Relaxed structures: Sn(100) on TaN-ended TaN(11−21) (ε-TaN structure)

The metal film is strained to fit the substrate, and the learned potential PET-MAD placed it. DFT then relaxed the substrate's upper half and the film's two nearest planes, with the rest of the film rigid.

The strained film alone (48 Sn atoms), relaxed in r2SCAN+rVV10:
48
Lattice="5.9465 0 0 -2.5367 17.6581 0 0 0 31.5574" pbc="T T F"
Sn 2.475 7.309 15.981
Sn 2.558 13.107 16.131
Sn 2.632 4.458 16.935
Sn -0.53 7.267 16.874
Sn 2.763 10.177 16.925
Sn -0.426 13.177 16.922
Sn 5.224 1.331 17.041
Sn 2.244 1.454 16.97
Sn 2.887 15.96 16.98
Sn -0.091 16.133 17.117
Sn -0.355 4.288 17.162
Sn -0.218 10.224 17.231
Sn 2.602 7.362 18.968
Sn 2.744 13.095 19.105
Sn 2.208 1.479 19.928
Sn 2.83 4.487 19.927
Sn -0.377 7.257 19.908
Sn 5.167 1.328 19.984
Sn 3.016 10.202 19.952
Sn -0.233 13.182 19.954
Sn 3.091 15.976 19.975
Sn 0.127 16.158 20.035
Sn -0.142 4.245 20.077
Sn 0.052 10.205 20.116
Sn 1.977 1.399 23.035
Sn 4.95 1.399 23.035
Sn -0.18 4.342 23.035
Sn 2.793 4.342 23.035
Sn -0.851 7.285 23.035
Sn 2.123 7.285 23.035
Sn -0.034 10.228 23.035
Sn 2.939 10.228 23.035
Sn -0.705 13.171 23.035
Sn 2.268 13.171 23.035
Sn 0.111 16.114 23.035
Sn 3.084 16.114 23.035
Sn 1.234 1.398 25.969
Sn 4.207 1.398 25.969
Sn 0.563 4.342 25.969
Sn 3.537 4.342 25.969
Sn 1.379 7.284 25.969
Sn 4.353 7.284 25.969
Sn 0.709 10.228 25.969
Sn 3.682 10.228 25.969
Sn -1.448 13.171 25.969
Sn 1.525 13.171 25.969
Sn -2.119 16.114 25.969
Sn 0.854 16.114 25.969

The substrate's slab alone (45 N and 45 Ta atoms), relaxed in r2SCAN+rVV10:
90
Lattice="5.9465 0 0 -2.5367 17.6581 0 0 0 31.5574" pbc="T T F"
N 4.218 2.735 5.5
N 3.372 8.621 5.5
N 2.526 14.507 5.5
N 1.261 1.68 6.33
Ta 4.178 4.463 6.257
N 0.416 7.566 6.33
Ta 3.333 10.348 6.257
N -0.43 13.452 6.33
Ta 2.487 16.235 6.257
N 3.668 0.062 6.574
N 2.823 5.948 6.574
N 1.977 11.834 6.574
Ta 5.208 1.657 6.729
Ta 4.363 7.543 6.729
Ta 3.517 13.429 6.729
Ta 0.792 5.702 6.825
Ta -0.053 11.588 6.825
Ta -0.899 17.474 6.825
Ta 2.24 2.652 7.735
Ta 1.394 8.538 7.735
Ta 0.549 14.424 7.735
N 5.058 5.81 8.11
N 4.213 11.696 8.11
N 3.367 17.582 8.11
N 4.017 1.968 8.535
N 1.384 4.321 8.486
N 3.172 7.854 8.535
N 0.539 10.207 8.486
N 2.326 13.741 8.535
N -0.307 16.093 8.486
Ta 5.268 3.783 8.735
Ta 3.004 5.747 8.731
Ta 4.422 9.669 8.735
Ta 2.158 11.633 8.731
Ta 3.577 15.555 8.735
Ta 1.313 17.519 8.731
Ta 0.846 0.976 9.685
Ta 0 6.862 9.685
Ta -0.846 12.748 9.685
N 3.636 4.202 10.105
N 2.791 10.088 10.105
N 1.945 15.975 10.105
N 2.614 0.349 10.457
N -0.016 2.622 10.471
N 1.768 6.235 10.457
N -0.862 8.508 10.471
N 0.923 12.121 10.457
N -1.707 14.394 10.471
Ta 3.816 2.13 10.663
Ta 1.577 4.08 10.658
Ta 2.971 8.016 10.663
Ta 0.731 9.966 10.658
Ta 2.125 13.902 10.663
Ta -0.114 15.852 10.658
Ta 4.527 5.214 11.635
Ta 3.681 11.1 11.635
Ta 2.835 16.986 11.635
N 2.259 2.595 12.107
N 1.413 8.481 12.107
N 0.568 14.367 12.107
N 4.49 1.013 12.363
N 0.374 4.582 12.363
N 3.645 6.899 12.363
N -0.472 10.467 12.363
N 2.799 12.785 12.363
N -1.317 16.354 12.363
Ta 2.395 0.5 12.614
Ta 0.16 2.434 12.615
Ta 1.55 6.386 12.614
Ta -0.686 8.32 12.615
Ta 0.704 12.272 12.614
Ta -1.531 14.206 12.615
Ta 3.183 3.661 13.611
Ta 2.337 9.546 13.611
Ta 1.492 15.433 13.611
N 0.767 0.879 13.938
N -0.079 6.765 13.938
N -0.924 12.651 13.938
Ta 4.692 0.769 14.376
N 4.937 2.942 14.39
Ta 0.101 4.752 14.376
N 2.215 5.296 14.385
Ta 3.847 6.655 14.376
N 4.091 8.828 14.39
Ta -0.745 10.638 14.376
N 1.37 11.182 14.385
Ta 3.001 12.541 14.376
N 3.246 14.714 14.39
Ta -1.591 16.524 14.376
N 0.524 17.068 14.385

The strained film alone (48 Sn atoms), relaxed in r2SCAN+rVV10:
48
Lattice="5.9465 0 0 -2.5367 17.6581 0 0 0 31.5574" pbc="T T F"
Sn 2.33 0.738 16.693
Sn 5.304 0.738 16.693
Sn -0.474 3.678 16.716
Sn 2.499 3.678 16.716
Sn -0.497 6.624 16.693
Sn 2.476 6.624 16.693
Sn -0.328 9.564 16.716
Sn 2.645 9.564 16.716
Sn -0.352 12.51 16.693
Sn 2.621 12.51 16.693
Sn -0.183 15.451 16.716
Sn 2.79 15.45 16.716
Sn 1.198 0.731 19.497
Sn 4.172 0.731 19.497
Sn 0.794 3.679 19.499
Sn 3.767 3.679 19.499
Sn 1.344 6.617 19.497
Sn 4.317 6.617 19.497
Sn 0.939 9.565 19.499
Sn 3.912 9.565 19.499
Sn -1.484 12.503 19.497
Sn 1.489 12.503 19.497
Sn -1.889 15.451 19.499
Sn 1.085 15.451 19.499
Sn 2.054 0.732 22.508
Sn 5.028 0.732 22.508
Sn -0.103 3.675 22.508
Sn 2.871 3.675 22.508
Sn -0.773 6.618 22.508
Sn 2.2 6.618 22.508
Sn 0.043 9.561 22.508
Sn 3.016 9.561 22.508
Sn -0.628 12.504 22.508
Sn 2.345 12.504 22.508
Sn 0.188 15.447 22.508
Sn 3.162 15.447 22.508
Sn 1.311 0.732 25.442
Sn 4.284 0.732 25.442
Sn 0.641 3.675 25.442
Sn 3.614 3.675 25.442
Sn 1.457 6.618 25.442
Sn 4.43 6.618 25.442
Sn 0.786 9.561 25.442
Sn 3.759 9.561 25.442
Sn -1.371 12.504 25.442
Sn 1.602 12.504 25.442
Sn -2.042 15.447 25.442
Sn 0.932 15.447 25.442
